Relaxed structures: TiAl(101) on TiO2-ended SrTiO3(001) (cubic perovskite structure)

The metal film is strained to fit the substrate, and the learned potential PET-MAD placed it. DFT then relaxed the substrate's upper half and the film's two nearest planes, with the rest of the film rigid.

The substrate's slab alone (45 O, 15 Sr and 15 Ti atoms), relaxed in r2SCAN+rVV10:
75
Lattice="3.8971 3.8971 0 -11.6912 7.7941 0 0 0 30.2754" pbc="T T F"
O -1.949 1.948 5.5
O 1.948 1.948 5.5
O -5.846 5.846 5.5
O -1.949 5.846 5.5
O -5.846 9.743 5.5
Sr 0.001 0.001 5.688
Sr -3.896 3.898 5.688
Sr 0.001 3.898 5.688
Sr -7.793 7.795 5.688
Sr -3.896 7.795 5.688
Ti -1.947 1.949 7.4
O 0 1.949 7.447
Ti 1.95 1.949 7.4
O -5.844 3.897 7.447
O -1.947 3.897 7.447
O 1.95 3.897 7.447
O -7.794 5.846 7.447
Ti -5.844 5.846 7.4
O -3.897 5.846 7.447
Ti -1.947 5.846 7.4
O 0 5.846 7.447
O -9.741 7.794 7.447
O -5.844 7.794 7.447
O -7.794 9.743 7.447
Ti -5.844 9.743 7.4
Sr 0 0 9.417
O -1.949 1.948 9.417
O 1.949 1.949 9.417
Sr -3.897 3.897 9.417
Sr 0 3.897 9.417
O -5.846 5.846 9.417
O -1.949 5.846 9.417
Sr -7.794 7.794 9.417
Sr -3.897 7.794 9.417
O -5.846 9.743 9.417
Ti -1.97 1.968 11.331
Ti 1.93 1.969 11.332
O -5.823 3.886 11.347
O 1.968 3.888 11.35
O -7.784 5.825 11.345
Ti -5.866 5.865 11.331
Ti -1.969 5.866 11.331
O -9.729 7.786 11.346
Ti -5.864 9.764 11.332
O 0.01 1.942 11.354
O -1.946 3.886 11.353
O -3.887 5.843 11.354
O 0.009 5.823 11.351
O -5.841 7.783 11.362
O -7.783 9.73 11.354
O -1.939 1.932 13.315
O -5.84 5.816 13.314
O -1.935 5.835 13.315
O -9.729 9.731 13.313
O -5.821 9.744 13.312
Sr -0.017 0.019 13.42
Sr -3.918 3.912 13.422
Sr -0.021 3.911 13.422
Sr -7.807 7.816 13.426
Sr -3.916 7.814 13.423
O 0.041 1.914 15.238
Ti -2.002 1.989 15.15
Ti 1.898 1.992 15.153
O -1.916 3.858 15.239
O 1.987 3.856 15.247
O -3.859 5.807 15.242
O 0.04 5.806 15.245
Ti -5.891 5.886 15.152
Ti -1.999 5.888 15.152
O -1.911 7.75 15.247
O -9.699 7.763 15.246
O -5.81 7.752 15.225
O -7.747 9.711 15.238
Ti -5.89 9.797 15.153
O -7.755 5.804 15.255

The substrate's slab alone (45 O, 15 Sr and 15 Ti atoms), relaxed in r2SCAN+rVV10:
75
Lattice="3.8971 3.8971 0 -11.6912 7.7941 0 0 0 30.2754" pbc="T T F"
O -1.949 1.948 5.5
O 1.948 1.948 5.5
O -5.846 5.846 5.5
O -1.949 5.846 5.5
O -5.846 9.743 5.5
Sr 0.001 0.001 5.688
Sr -3.896 3.898 5.688
Sr 0.001 3.898 5.688
Sr -7.793 7.795 5.688
Sr -3.896 7.795 5.688
Ti -1.947 1.949 7.4
O 0 1.949 7.447
Ti 1.95 1.949 7.4
O -5.844 3.897 7.447
O -1.947 3.897 7.447
O 1.95 3.897 7.447
O -7.794 5.846 7.447
Ti -5.844 5.846 7.4
O -3.897 5.846 7.447
Ti -1.947 5.846 7.4
O 0 5.846 7.447
O -9.741 7.794 7.447
O -5.844 7.794 7.447
O -7.794 9.743 7.447
Ti -5.844 9.743 7.4
Sr 0 0 9.417
O -1.949 1.948 9.417
O 1.949 1.949 9.417
Sr -3.897 3.897 9.417
Sr 0 3.897 9.417
O -5.846 5.846 9.417
O -1.949 5.846 9.417
Sr -7.794 7.794 9.417
Sr -3.897 7.794 9.417
O -5.846 9.743 9.417
Ti -1.934 1.936 11.333
Ti -5.831 5.833 11.334
Ti -1.934 5.833 11.334
Ti -9.728 9.73 11.333
Ti -5.831 9.73 11.334
O -0.007 1.956 11.353
O -5.855 3.903 11.353
O -1.958 3.903 11.353
O 1.94 3.903 11.353
O -7.801 5.853 11.353
O -3.904 5.853 11.353
O -0.007 5.853 11.353
O -9.752 7.8 11.353
O -5.855 7.8 11.353
O -7.801 9.751 11.353
O -1.961 1.96 13.315
O 1.936 1.96 13.315
O -5.858 5.858 13.315
O -1.961 5.858 13.315
O -5.858 9.755 13.315
Sr -3.88 3.88 13.422
Sr 0.018 3.88 13.422
Sr -7.777 7.777 13.422
Sr -3.88 7.777 13.422
Sr -7.777 11.674 13.422
Ti -1.9 1.9 15.153
O -0.041 1.986 15.243
O -5.883 3.938 15.243
O -1.986 3.938 15.243
O 1.911 3.938 15.243
Ti -5.797 5.797 15.153
Ti -1.9 5.797 15.153
O -7.836 5.883 15.243
O -3.939 5.883 15.243
O -0.041 5.883 15.243
O -9.78 7.835 15.243
O -5.883 7.835 15.243
Ti -9.694 9.694 15.153
Ti -5.797 9.694 15.153
O -7.836 9.78 15.243

The strained film alone (24 Al and 24 Ti atoms), relaxed in r2SCAN+rVV10:
48
Lattice="3.8971 3.8971 0 -11.6912 7.7941 0 0 0 30.2754" pbc="T T F"
Al -0.467 1.581 17.313
Al -3.065 2.23 17.313
Al -1.766 6.777 17.313
Al -4.364 7.426 17.313
Al -6.962 8.076 17.313
Al -9.56 8.725 17.313
Ti 1.469 3.521 17.517
Ti -1.129 4.17 17.517
Ti -3.727 4.82 17.517
Ti -6.325 5.469 17.517
Ti -8.923 6.119 17.517
Ti -7.624 10.665 17.517
Al -0.003 3.09 19.797
Al -2.601 3.739 19.797
Al -5.199 4.389 19.797
Ti 1.95 5.044 19.796
Ti -0.648 5.694 19.796
Ti -3.246 6.343 19.796
Ti -5.844 6.993 19.796
Ti -8.442 7.642 19.796
Ti -11.04 8.292 19.796
Al -3.9 8.935 19.797
Al -6.498 9.585 19.797
Al -9.096 10.235 19.797
Ti 1.122 2.009 22.14
Ti -1.476 2.658 22.14
Ti -4.074 3.308 22.14
Al 3.071 3.957 22.14
Al 0.473 4.607 22.14
Al -2.125 5.256 22.14
Al -4.723 5.906 22.14
Al -7.321 6.555 22.14
Al -9.919 7.205 22.14
Ti -2.775 7.854 22.14
Ti -5.373 8.504 22.14
Ti -7.971 9.153 22.14
Al -0.406 1.531 24.448
Al -3.004 2.181 24.448
Ti 1.543 3.48 24.448
Ti -1.055 4.129 24.448
Ti -3.653 4.779 24.448
Ti -6.252 5.428 24.448
Ti -8.85 6.078 24.448
Al -1.705 6.728 24.448
Al -4.303 7.377 24.448
Al -6.901 8.026 24.448
Al -9.499 8.676 24.448
Ti -7.551 10.624 24.448
